Relaxed surfaces of TiW3 (R-3m)

Miller indices refer to the conventional cell with roughly a = 4.5 Å, c = 22.0 Å. A slab's termination, or an adsorbate's site, needn't be the most stable one. Unless it was free, the lattice is the bulk crystal's, which may come from another functional.

A (0001) slab (8 Ti and 24 W atoms), relaxed in r2SCAN:
32
Lattice="4.477 0 0 0 7.7543 0 0 0 29.3428" pbc="T T F"
W 0 7.659 7.731
Ti 2.238 1.374 8.322
Ti 0 5.046 8.306
W 2.238 6.527 9.155
W 0 2.516 9.279
W 2.238 3.903 10.046
W 0 7.734 10.18
W 2.238 1.303 11.035
W 0 5.158 10.981
W 0 2.595 11.965
W 2.238 6.458 11.964
W 2.238 3.883 12.789
W 0 7.748 12.842
Ti 2.238 1.297 13.792
Ti 0 5.165 13.787
W 0 2.593 14.673
W 2.238 6.454 14.67
Ti 2.238 3.882 15.556
Ti 0 7.75 15.551
W 2.238 1.299 16.501
W 0 5.164 16.554
W 0 2.589 17.378
W 2.238 6.452 17.378
W 0 7.743 18.308
W 2.238 3.888 18.362
W 2.238 1.313 19.163
W 0 5.143 19.297
W 2.238 6.531 20.064
W 0 2.52 20.188
Ti 2.238 4 21.037
Ti 0 7.673 21.021
W 2.238 1.388 21.612

A (0001) slab (4 Ti and 12 W atoms), relaxed in r2SCAN with the first 6 atoms held:
16
Lattice="4.477 0 0 -2.2385 3.8772 0 0 0 28.47" pbc="T T F"
W 0 2.585 11.957
W 0 0 12.796
Ti 2.238 1.292 13.799
W 0 2.585 14.671
Ti 0 0 15.544
W 2.238 1.292 16.547
W 0 0 7.669
Ti 2.238 1.292 8.327
W 0 2.585 9.053
W 0 0 10.12
W 2.238 1.292 10.995
W 0 2.585 17.38
W 0 0 18.312
W 2.238 1.292 19.279
W 0 2.585 19.995
Ti 0 0 20.919

A (01-18) slab (10 Ti and 30 W atoms), relaxed in r2SCAN:
40
Lattice="4.477 0 0 0 12.6573 0 0 0 23.7683" pbc="T T F"
Ti 2.238 1.594 7.375
W 0 0.023 7.466
W 0 3.231 7.475
W 2.238 4.735 7.479
W 0 6.306 7.483
W 2.238 7.88 7.538
W 0 9.385 7.453
Ti 2.238 11.062 7.469
W 0 1.548 9.614
W 2.238 3.142 9.616
W 2.238 6.285 9.617
W 2.238 9.482 9.646
Ti 0 11.032 9.619
W 2.238 0.007 9.666
W 0 4.744 9.671
Ti 0 7.915 9.687
W 0 3.099 11.845
W 2.238 1.568 11.893
Ti 2.238 4.74 11.902
W 0 6.307 11.884
Ti 2.238 7.874 11.867
W 0 9.514 11.924
W 2.238 11.046 11.875
W 0 12.635 11.884
Ti 0 1.582 14.149
W 2.238 3.132 14.122
Ti 0 4.698 14.081
W 0 7.87 14.097
W 2.238 12.607 14.102
W 2.238 6.328 14.152
W 2.238 9.472 14.152
W 0 11.066 14.155
W 2.238 4.734 16.23
Ti 2.238 1.551 16.299
W 0 3.229 16.315
W 0 6.308 16.285
W 2.238 7.879 16.289
W 0 9.383 16.293
W 0 12.59 16.302
Ti 2.238 11.019 16.393

A (11-20) slab (10 Ti and 30 W atoms), relaxed in r2SCAN:
40
Lattice="7.7454 0 0 -2.5877 7.3098 0 0 0 23.6939" pbc="T T F"
W 0 0 7.425
Ti 2.59 0.934 7.373
W 5.236 1.864 7.422
W 2.579 3.655 7.411
W -0.078 5.446 7.422
Ti 2.568 6.376 7.373
W 0.021 2.752 7.479
W 5.136 4.558 7.479
W 3.873 0 9.58
W 6.434 0.898 9.609
W 1.256 1.824 9.602
Ti 3.843 2.723 9.608
W -1.294 3.655 9.611
Ti 1.314 4.587 9.608
W 3.901 5.485 9.602
W -1.276 6.412 9.609
W 0 0 11.847
Ti 2.618 0.924 11.847
W 5.202 1.843 11.847
W 0.018 2.746 11.847
W 2.579 3.655 11.847
W 5.139 4.564 11.847
W -0.045 5.467 11.847
Ti 2.54 6.386 11.847
W 3.873 0 14.114
W 6.434 0.898 14.085
W 1.256 1.824 14.092
Ti 3.843 2.723 14.085
W -1.294 3.655 14.083
Ti 1.314 4.587 14.085
W 3.901 5.485 14.092
W -1.276 6.412 14.085
W 0.021 2.752 16.215
W 5.136 4.558 16.215
W 0 0 16.269
Ti 2.59 0.934 16.321
W 5.236 1.864 16.271
W 2.579 3.655 16.282
W -0.078 5.446 16.271
Ti 2.568 6.376 16.321

A (10-11) slab (12 Ti and 36 W atoms), relaxed in r2SCAN:
48
Lattice="4.477 0 0 0 14.8298 0 0 0 26.1934" pbc="T T F"
W 0 0.314 7.664
Ti 2.238 4.698 7.915
Ti 0 12.217 7.89
W 2.238 1.88 8.357
W 0 9.462 8.47
W 0 6.795 8.925
W 2.238 14.132 8.866
W 0 4.029 9.214
W 2.238 11.411 9.229
W 2.238 8.786 9.737
W 0 1.386 9.859
W 2.238 6.115 10.153
W 0 13.519 10.22
Ti 2.238 3.422 10.673
Ti 0 10.793 10.671
W 2.238 0.679 11.212
W 0 8.087 11.166
Ti 0 5.363 11.65
Ti 2.238 12.773 11.691
W 2.238 10.058 12.137
W 0 2.69 12.194
W 2.238 7.381 12.612
W 0 14.809 12.651
W 2.238 4.721 13.097
W 0 12.136 13.097
W 0 9.463 13.542
W 2.238 2.061 13.582
W 0 6.753 14
W 2.238 14.214 14.057
Ti 0 4.079 14.544
Ti 2.238 11.499 14.502
W 0 1.355 15.027
W 2.238 8.763 14.981
Ti 2.238 6.02 15.521
Ti 0 13.479 15.523
W 2.238 3.328 16.04
W 0 10.753 15.974
W 0 8.056 16.334
W 2.238 0.656 16.457
W 0 5.413 16.979
W 2.238 12.861 16.964
W 0 2.647 17.269
W 2.238 10.14 17.327
W 0 14.81 17.723
W 2.238 7.562 17.836
Ti 2.238 4.745 18.278
Ti 0 12.055 18.303
W 0 9.128 18.529

A (01-15) slab (16 Ti and 48 W atoms), relaxed in r2SCAN:
64
Lattice="8.9539 0 0 2.2385 9.7502 0 0 0 26.3535" pbc="T T F"
W 8.948 7.936 7.718
Ti 2.34 6.508 7.859
Ti 6.611 6.505 7.856
W 4.479 4.85 8.214
W 8.951 5.054 8.17
W 2.209 3.524 8.612
W 6.742 3.512 8.614
W 4.46 1.963 8.873
W 8.967 2.001 8.857
W 2.225 0.436 9.206
W 6.72 0.49 9.196
W 2.178 8.751 9.488
W 6.774 8.755 9.487
Ti 4.477 7.16 9.807
Ti 8.954 7.099 9.982
W 2.26 5.609 10.298
W 6.692 5.609 10.297
Ti 4.476 4.098 10.674
Ti 8.954 4.108 10.675
W 2.231 2.491 10.974
W 6.721 2.499 10.984
W 4.474 1.013 11.363
W 8.956 1.014 11.37
W 4.471 9.21 11.66
W 8.959 9.214 11.716
W 2.249 7.663 12.077
W 6.704 7.666 12.071
W 4.472 6.202 12.479
W 8.958 6.187 12.507
Ti 2.244 4.584 12.81
Ti 6.711 4.587 12.804
W 4.476 3.061 13.177
W 8.955 3.064 13.176
Ti 2.233 1.54 13.544
Ti 6.72 1.538 13.55
W 6.711 9.687 13.847
W 2.244 9.673 13.875
W 4.467 8.212 14.277
W 8.966 8.209 14.282
W 6.71 6.661 14.638
W 2.245 6.665 14.694
W 4.475 5.111 14.984
W 8.957 5.111 14.991
W 2.246 3.633 15.38
W 6.709 3.625 15.37
Ti 4.477 2.016 15.679
Ti 8.955 2.027 15.68
W 2.217 0.515 16.055
W 6.738 0.516 16.056
Ti 6.715 8.775 16.372
Ti 2.238 8.715 16.547
W 4.537 7.124 16.866
W 8.895 7.12 16.867
W 2.252 5.689 17.147
W 6.71 5.635 17.157
W 4.464 4.124 17.496
W 8.971 4.162 17.48
W 2.268 2.6 17.741
W 6.688 2.612 17.739
W 8.952 1.275 18.139
W 4.48 1.071 18.184
Ti 4.375 9.367 18.495
Ti 9.059 9.369 18.498
W 6.721 7.939 18.636

A (01-12) slab (6 Ti and 18 W atoms), relaxed in r2SCAN:
24
Lattice="4.477 0 0 0 7.7454 0 0 0 25.7382" pbc="T T F"
W 0 7.734 7.782
Ti 0 2.691 8.294
W 2.238 6.396 8.451
W 2.238 1.213 9.152
W 0 5.221 9.259
W 2.238 3.769 10.06
Ti 0 0.026 10.224
W 0 2.624 11.015
W 2.238 6.385 11.03
Ti 2.238 1.265 11.952
W 0 5.152 11.964
W 2.238 3.864 12.869
W 0 7.736 12.869
W 0 2.575 13.775
Ti 2.238 6.462 13.786
W 2.238 1.343 14.708
W 0 5.104 14.723
Ti 0 7.702 15.515
W 2.238 3.959 15.678
W 0 2.507 16.48
W 2.238 6.515 16.586
W 2.238 1.332 17.287
Ti 0 5.036 17.444
W 0 7.739 17.956

A (1 0 -1 10) slab (12 Ti and 36 W atoms), relaxed in r2SCAN:
48
Lattice="4.477 0 0 0 14.8437 0 0 0 26.0952" pbc="T T F"
W 0 7.746 7.613
Ti 0 10.585 7.822
W 2.238 3.463 8.002
W 2.238 6.103 8.339
W 0 13.211 8.414
Ti 0 1.307 8.776
W 2.238 8.726 8.791
W 0 4.08 9.154
W 2.238 11.478 9.209
Ti 2.238 14.158 9.654
W 0 6.705 9.826
W 2.238 2.054 10.111
W 0 9.44 10.169
Ti 2.238 4.691 10.717
W 0 12.135 10.654
W 2.238 7.45 11.127
W 0 14.805 11.114
Ti 0 2.671 11.567
W 2.238 10.127 11.644
W 0 5.346 12.141
W 2.238 12.826 12.099
W 2.238 0.671 12.56
Ti 0 8.086 12.603
W 0 10.824 13.027
W 2.238 3.326 13.068
Ti 2.238 6.064 13.492
W 0 13.479 13.535
W 0 1.324 13.996
W 2.238 8.804 13.954
W 0 4.023 14.451
Ti 2.238 11.479 14.528
W 0 6.7 14.968
W 2.238 14.188 14.981
W 2.238 2.015 15.441
Ti 0 9.459 15.378
W 2.238 4.71 15.926
W 0 12.096 15.985
W 2.238 7.445 16.27
Ti 0 14.835 16.441
W 0 2.672 16.886
W 2.238 10.07 16.941
W 0 5.424 17.304
Ti 2.238 12.843 17.319
W 2.238 0.939 17.681
W 0 8.047 17.757
W 0 10.687 18.094
Ti 2.238 3.565 18.273
W 2.238 6.404 18.482

A (10-17) slab (20 Ti and 60 W atoms), relaxed in r2SCAN:
80
Lattice="4.477 0 0 0 23.2511 0 0 0 26.9152" pbc="T T F"
W 0 6.425 7.557
W 0 0.081 7.902
W 2.238 11.694 7.893
W 2.238 4.889 8.045
W 0 15.959 8.204
Ti 0 9.457 8.316
Ti 2.238 21.115 8.383
W 2.238 14.233 8.65
W 0 2.531 8.66
Ti 2.238 7.317 8.845
Ti 0 18.846 8.862
W 2.238 0.484 9.15
W 0 12.112 9.137
W 2.238 16.738 9.504
W 0 5.113 9.594
W 2.238 9.957 9.737
W 0 21.531 9.733
W 2.238 2.983 10.124
W 0 14.592 10.229
W 0 7.715 10.376
W 2.238 19.342 10.379
Ti 0 0.831 10.773
Ti 2.238 12.46 10.778
W 2.238 5.6 11.035
W 0 17.23 10.98
Ti 0 10.341 11.275
Ti 2.238 21.946 11.286
W 0 3.437 11.637
W 2.238 15.115 11.626
W 2.238 8.196 11.918
W 0 19.812 11.913
W 2.238 1.262 12.242
W 0 12.879 12.279
W 0 6.021 12.576
W 2.238 17.665 12.559
W 2.238 10.718 12.886
W 0 22.332 12.888
Ti 2.238 3.855 13.175
Ti 0 15.506 13.184
W 0 8.608 13.458
W 2.238 20.234 13.458
Ti 0 1.71 13.731
Ti 2.238 13.362 13.741
W 2.238 6.499 14.029
W 0 18.136 14.027
W 0 11.195 14.34
W 2.238 22.803 14.356
W 0 4.338 14.636
W 2.238 15.955 14.673
W 2.238 9.021 14.998
W 0 20.656 15.002
W 2.238 2.102 15.289
W 0 13.78 15.278
Ti 0 6.876 15.64
Ti 2.238 18.522 15.63
W 2.238 11.617 15.881
W 0 23.238 15.936
Ti 2.238 4.757 16.138
Ti 0 16.386 16.142
W 0 9.501 16.539
W 2.238 21.126 16.537
W 0 2.625 16.686
W 2.238 14.234 16.791
W 2.238 7.26 17.178
W 0 18.937 17.182
W 0 12.104 17.322
W 2.238 0.479 17.411
W 0 5.105 17.779
W 2.238 16.733 17.765
Ti 2.238 9.9 18.07
Ti 0 21.622 18.054
W 2.238 2.984 18.265
W 0 14.686 18.255
Ti 2.238 19.353 18.532
Ti 0 7.76 18.599
W 0 1.258 18.711
W 2.238 12.328 18.87
W 2.238 5.523 19.023
W 0 17.136 19.013
W 0 10.792 19.358

A (12-38) slab (16 Ti and 48 W atoms), relaxed in r2SCAN:
64
Lattice="8.9462 0 0 4.4654 10.9647 0 0 0 23.8315" pbc="T T F"
Ti 8.907 2.548 7.41
Ti 4.468 7.964 7.427
W 4.457 2.571 7.595
W 4.396 5.252 7.562
W 9.004 5.385 7.605
W 8.919 8.11 7.571
W 4.45 10.757 7.616
W 8.903 10.838 7.583
W 2.217 3.642 8.637
W 6.705 3.703 8.614
Ti 6.651 6.396 8.644
W 11.14 9.124 8.617
W 2.181 0.882 8.705
Ti 6.737 0.936 8.684
W 11.207 6.385 8.721
W 6.708 9.163 8.663
W 8.923 7.317 9.949
W 4.435 1.811 9.962
W 8.958 1.83 9.97
Ti 4.485 4.559 9.993
W 8.908 4.557 9.976
W 4.462 7.28 9.957
Ti 4.418 10.022 9.98
W 8.955 10.061 10.008
W 6.677 8.217 11.25
W 2.225 0.002 11.255
W 6.697 0 11.279
W 2.226 2.749 11.279
Ti 6.686 2.727 11.259
W 6.738 5.505 11.276
W 11.113 5.459 11.253
Ti 11.191 8.227 11.294
Ti 4.43 6.383 12.538
Ti 4.47 0.918 12.573
W 8.93 0.896 12.552
W 4.459 3.644 12.552
W 8.931 3.642 12.577
W 8.944 6.393 12.582
W 8.883 9.105 12.555
W 4.508 9.15 12.578
W 6.666 4.549 13.824
Ti 11.136 10.05 13.838
W 2.198 1.814 13.861
W 6.721 1.834 13.869
Ti 2.257 4.588 13.852
W 6.698 7.292 13.883
W 11.159 7.33 13.874
W 6.713 10.052 13.856
Ti 4.419 2.709 15.148
W 8.974 2.763 15.126
W 4.414 8.225 15.11
W 8.938 0.002 15.195
W 8.913 5.447 15.168
W 4.481 5.486 15.214
Ti 8.97 8.214 15.188
W 8.917 10.907 15.217
W 6.699 1.074 16.237
W 6.718 3.772 16.248
W 2.225 3.852 16.216
W 6.617 9.225 16.226
W 6.702 6.499 16.261
W 11.225 9.357 16.269
Ti 2.248 1.097 16.421
Ti 11.154 6.645 16.404

A (1 0 -1 16) slab (16 Ti and 48 W atoms), relaxed in r2SCAN:
64
Lattice="4.477 0 0 0 21.9294 0 0 0 23.871" pbc="T T F"
Ti 0 15.349 7.437
Ti 0 20.856 7.481
W 0 4.46 7.633
W 0 7.213 7.61
W 0 9.872 7.573
W 0 12.604 7.604
W 0 18.088 7.595
W 0 1.713 7.677
W 2.238 0.084 8.64
W 2.238 10.924 8.649
W 2.238 5.5 8.655
W 2.238 8.19 8.743
W 2.238 13.685 8.686
W 2.238 16.46 8.671
Ti 2.238 19.212 8.674
Ti 2.238 2.758 8.756
W 0 14.619 9.945
Ti 0 0.91 10.018
W 0 3.653 10.006
W 0 9.144 9.971
W 0 11.863 10.022
W 0 17.364 9.972
W 0 20.084 10.004
Ti 0 6.392 10.052
W 2.238 12.805 11.215
Ti 2.238 4.574 11.316
W 2.238 7.31 11.289
Ti 2.238 10.037 11.317
W 2.238 15.535 11.272
W 2.238 18.284 11.281
W 2.238 21.028 11.272
W 2.238 1.823 11.352
W 0 16.451 12.519
W 0 2.738 12.599
Ti 0 8.236 12.554
W 0 10.964 12.582
Ti 0 13.7 12.555
W 0 19.175 12.599
W 0 21.919 12.59
W 0 5.468 12.656
W 2.238 6.411 13.849
Ti 2.238 11.881 13.819
W 2.238 0.91 13.9
W 2.238 3.654 13.926
W 2.238 9.13 13.9
W 2.238 14.62 13.865
Ti 2.238 17.364 13.853
W 2.238 20.118 13.867
W 0 10.084 15.128
Ti 0 15.515 15.115
W 0 1.813 15.2
W 0 4.588 15.185
W 0 7.349 15.222
W 0 12.774 15.216
W 0 18.189 15.231
Ti 0 20.991 15.197
W 2.238 13.814 16.238
W 2.238 16.56 16.194
W 2.238 0.185 16.276
W 2.238 5.669 16.267
W 2.238 8.402 16.298
W 2.238 11.06 16.261
Ti 2.238 2.925 16.434
Ti 2.238 19.347 16.391

A (11-23) slab (20 Ti and 60 W atoms), relaxed in r2SCAN:
80
Lattice="7.7543 0 0 -2.5848 15.2736 0 0 0 25.4408" pbc="T T F"
Ti -0.069 3.914 7.709
W 4.778 4.774 7.68
Ti -1.309 11.467 7.777
W 2.595 3.057 8.083
W 1.224 10.572 8.093
W 5.152 2.265 8.305
W 3.833 9.802 8.352
W -0.017 1.382 8.455
W -1.355 8.944 8.48
W 2.531 0.474 8.756
W 1.253 8.077 8.806
W 3.838 7.212 8.934
W 2.516 14.972 8.918
Ti 6.457 6.299 9.212
Ti 5.162 14.014 9.16
W 1.335 5.479 9.433
W 0.065 13.124 9.4
Ti 2.614 12.298 9.687
Ti 3.862 4.617 9.915
W 5.188 11.316 10.048
W 6.455 3.711 10.065
W 1.277 2.883 10.335
W 0.016 10.491 10.332
W 3.869 1.96 10.592
W 2.604 9.598 10.588
W 6.462 1.084 10.838
W 5.186 8.702 10.871
W 1.291 0.264 11.07
W 0.006 7.895 11.115
Ti 1.29 14.59 11.343
Ti 2.574 6.96 11.418
W 3.874 13.767 11.588
W 5.174 6.154 11.69
Ti -0.006 5.287 11.927
Ti -1.298 12.919 11.876
W 2.572 4.338 12.242
W 1.303 11.971 12.167
W 3.882 11.16 12.429
W 5.179 3.526 12.467
W 0 2.625 12.72
W -1.292 10.261 12.72
W 2.575 1.723 12.974
W 1.288 9.362 13.012
W 5.182 0.911 13.198
W 3.866 8.552 13.274
Ti -2.579 15.236 13.513
Ti -1.287 7.603 13.565
W -0.004 14.369 13.75
W 1.295 6.755 13.853
Ti 2.595 13.563 14.023
Ti 3.88 5.932 14.098
W 5.163 12.628 14.326
W 6.463 4.985 14.371
W 1.292 4.165 14.603
W -0.017 11.821 14.57
W 3.886 3.289 14.849
W 2.565 10.925 14.853
W 6.477 2.366 15.106
W 5.154 10.032 15.108
W 1.299 1.538 15.376
W -0.018 9.207 15.393
Ti 3.892 0.632 15.525
Ti 2.556 8.225 15.754
W 5.105 7.399 16.041
W 3.834 15.043 16.007
Ti -1.287 14.224 16.229
Ti 0.007 6.509 16.281
W 2.654 5.551 16.523
W 1.332 13.311 16.507
W 3.917 12.446 16.635
W 5.223 4.775 16.685
W 0.017 3.867 16.985
W -1.229 11.579 16.961
W 2.602 2.984 17.135
W 1.336 10.721 17.089
W 3.946 9.951 17.348
W 5.16 2.192 17.358
Ti 0.069 1.335 17.732
Ti -1.276 9.056 17.664
W 2.976 0.475 17.761

A (10-10) slab (16 Ti and 48 W atoms), relaxed in r2SCAN:
64
Lattice="4.477 0 0 0 21.9042 0 0 0 23.7867" pbc="T T F"
Ti 0 19.256 7.344
Ti 0 2.898 7.416
W 0 11.087 7.529
W 0 0.11 7.587
W 0 5.736 7.584
W 0 8.447 7.576
W 0 13.797 7.558
W 0 16.477 7.555
W 2.238 1.72 8.605
Ti 2.238 4.564 8.647
W 2.238 7.316 8.633
W 2.238 12.816 8.631
W 2.238 18.215 8.58
Ti 2.238 10.081 8.656
W 2.238 15.525 8.677
W 2.238 20.934 8.675
W 0 3.657 9.91
W 0 14.588 9.947
Ti 0 17.357 9.936
W 0 20.105 9.907
W 0 0.941 9.967
W 0 6.387 9.992
W 0 9.114 9.975
Ti 0 11.83 9.968
W 2.238 5.519 11.241
W 2.238 13.662 11.244
W 2.238 16.369 11.241
Ti 2.238 19.117 11.229
W 2.238 21.89 11.211
Ti 2.238 2.764 11.256
W 2.238 8.243 11.272
W 2.238 10.951 11.279
W 0 1.783 12.545
Ti 0 4.537 12.531
W 0 12.836 12.546
W 0 15.544 12.543
W 0 18.255 12.507
W 0 20.963 12.514
W 0 7.316 12.576
Ti 0 10.089 12.558
W 2.238 0.914 13.794
W 2.238 6.36 13.819
W 2.238 14.617 13.839
Ti 2.238 17.375 13.819
W 2.238 20.092 13.811
W 2.238 3.644 13.877
W 2.238 9.1 13.88
Ti 2.238 11.849 13.851
Ti 0 2.737 15.14
W 0 8.272 15.111
W 0 13.681 15.11
Ti 0 19.125 15.131
W 0 5.582 15.181
W 0 10.991 15.207
W 0 16.39 15.155
W 0 21.889 15.154
W 2.238 1.565 16.203
W 2.238 7.192 16.199
W 2.238 12.728 16.232
W 2.238 15.409 16.229
W 2.238 20.759 16.211
W 2.238 18.118 16.257
Ti 2.238 4.403 16.371
Ti 2.238 9.949 16.443

A (10-14) slab (8 Ti and 24 W atoms), relaxed in r2SCAN with the first 16 atoms held:
32
Lattice="4.477 0 0 0 8.9462 0 0 0 25.8672" pbc="T T F"
W 0 2.258 10.544
Ti 2.238 4.508 10.534
Ti 0 6.679 10.58
W 2.238 8.929 10.571
W 0 0.045 12.111
W 2.238 2.24 12.14
W 2.238 6.714 12.14
W 0 4.436 12.169
W 0 2.223 13.735
W 2.238 4.498 13.708
Ti 0 6.748 13.699
Ti 2.238 8.919 13.745
W 0 0.008 15.304
W 2.238 2.285 15.275
W 0 4.481 15.304
W 2.238 6.676 15.333
Ti 0 2.194 7.389
Ti 2.238 4.456 7.436
W 2.238 0.144 7.571
W 0 6.622 7.598
W 0 4.46 8.902
W 2.238 6.749 8.897
W 0 8.942 8.92
W 2.238 2.221 8.971
W 0 6.695 16.844
Ti 2.238 0.059 16.882
Ti 0 2.2 16.898
W 2.238 4.49 16.863
W 2.238 2.557 18.413
W 0 4.227 18.359
W 2.238 6.984 18.376
W 0 8.607 18.415

A (02-21) slab (24 Ti and 72 W atoms), relaxed in r2SCAN:
96
Lattice="8.9539 0 0 -2.2385 14.6599 0 0 0 26.3262" pbc="T T F"
W 0.001 10.988 7.783
W -0.003 13.73 7.851
W 4.478 13.73 7.905
W 2.236 1.742 8.083
W 6.718 1.722 8.066
Ti 2.247 4.536 8.118
Ti 6.71 4.512 8.121
W 2.224 7.248 8.519
W 6.738 7.248 8.519
Ti 2.39 9.994 8.562
Ti 6.564 9.996 8.565
W 2.185 12.711 8.867
W 6.766 12.714 8.868
W -0.012 0.711 9.117
W 4.488 0.703 9.114
W 0.005 3.389 9.233
W 4.473 3.372 9.23
W -0.003 6.079 9.549
W 4.485 6.067 9.536
W 0.004 8.853 9.544
W 4.476 8.716 9.735
Ti 4.477 11.544 9.949
Ti -0.002 11.597 10.13
W -0.001 14.345 10.31
W 4.477 14.317 10.298
Ti 2.239 2.414 10.517
Ti 6.714 2.409 10.51
W 2.237 5.145 10.718
W 6.719 5.137 10.72
W 2.234 7.857 10.974
W 6.722 7.858 10.971
W 2.26 10.547 11.213
W 6.694 10.548 11.212
W 2.247 13.271 11.515
W 6.705 13.269 11.52
W -0.003 1.314 11.736
W 4.479 1.316 11.736
Ti 4.477 4.049 11.957
Ti 0.001 4.056 11.958
W 0.001 6.833 12.146
W 4.479 6.816 12.164
Ti 0.005 9.571 12.417
Ti 4.475 9.586 12.442
W -0.001 12.316 12.703
W 4.476 12.314 12.679
W 2.236 0.37 12.97
W 6.717 0.366 12.971
W 2.238 3.068 13.165
W 6.716 3.065 13.162
W 2.237 5.767 13.356
W 6.718 5.764 13.356
W 2.239 8.48 13.647
W 6.716 8.478 13.624
Ti 2.24 11.207 13.884
Ti 6.711 11.222 13.909
W 2.237 13.977 14.162
W 6.714 13.961 14.18
Ti -0.001 2.078 14.368
Ti 4.477 2.084 14.37
W 0.003 4.819 14.591
W 4.474 4.818 14.591
W 0.011 7.524 14.806
W 4.468 7.523 14.811
W 0.021 10.245 15.115
W 4.456 10.247 15.114
W -0.007 12.935 15.355
W 4.481 12.937 15.353
W 2.235 0.996 15.607
W 6.717 0.989 15.608
Ti 2.24 3.725 15.816
Ti 6.715 3.72 15.809
W 6.716 6.449 16.016
W 2.239 6.476 16.028
Ti 6.717 9.197 16.197
Ti 2.239 9.25 16.377
W 2.24 12.077 16.592
W 0.003 0.055 16.778
W 4.469 0.067 16.79
W 6.711 11.94 16.783
W -0.005 2.744 17.093
W 4.48 2.761 17.096
W 0.012 5.423 17.209
W 4.466 5.431 17.212
W -0.051 8.08 17.458
W 4.531 8.082 17.46
Ti 0.151 10.797 17.761
Ti 4.325 10.8 17.765
W -0.022 13.545 17.808
W 4.491 13.546 17.807
Ti 2.244 1.622 18.206
Ti 6.707 1.597 18.208
W 6.718 4.392 18.243
W 2.236 4.412 18.26
W 2.238 7.063 18.421
W 6.718 7.063 18.475
W 6.714 9.806 18.543

A (11-26) slab (12 Ti and 36 W atoms), relaxed in r2SCAN:
48
Lattice="7.7543 0 0 2.5848 8.5647 0 0 0 26.1373" pbc="T T F"
W 7.935 4.74 7.613
Ti 3.927 1.169 7.94
W 5.325 5.406 7.978
W 1.429 2.013 8.389
W 2.69 6.138 8.381
Ti 6.549 2.726 8.749
W 7.829 7.019 8.894
W 3.894 3.556 9.24
W 5.158 7.745 9.167
Ti 0.024 0.032 9.665
W 1.326 4.27 9.784
W 5.173 0.788 10.156
W 6.463 5.06 10.208
Ti 2.596 1.528 10.643
W 3.882 5.862 10.702
W 7.773 2.359 11.163
W 9.069 6.584 11.152
W 5.181 3.092 11.631
Ti 6.469 7.428 11.662
W 3.877 8.165 12.096
W 2.605 3.882 12.15
Ti 6.454 0.355 12.555
W 7.766 4.685 12.633
W 3.865 1.196 13.081
W 5.181 5.402 13.056
W 1.281 1.913 13.504
Ti 2.592 6.243 13.582
W 6.442 2.716 13.987
W 7.754 6.998 14.041
W 3.865 3.506 14.507
Ti 5.163 7.735 14.476
W 7.732 0.014 14.985
W 9.028 4.24 14.974
W 5.164 0.736 15.435
Ti 6.451 5.071 15.494
W 2.584 1.539 15.929
W 3.874 5.81 15.982
W 7.72 2.328 16.353
Ti 9.023 6.567 16.473
W 5.152 3.042 16.897
W 6.474 7.418 16.97
W 3.802 8.144 17.243
Ti 2.498 3.872 17.388
W 7.618 4.586 17.749
W 6.356 0.46 17.756
W 3.722 1.192 18.16
Ti 5.12 5.429 18.198
W 1.111 1.859 18.524
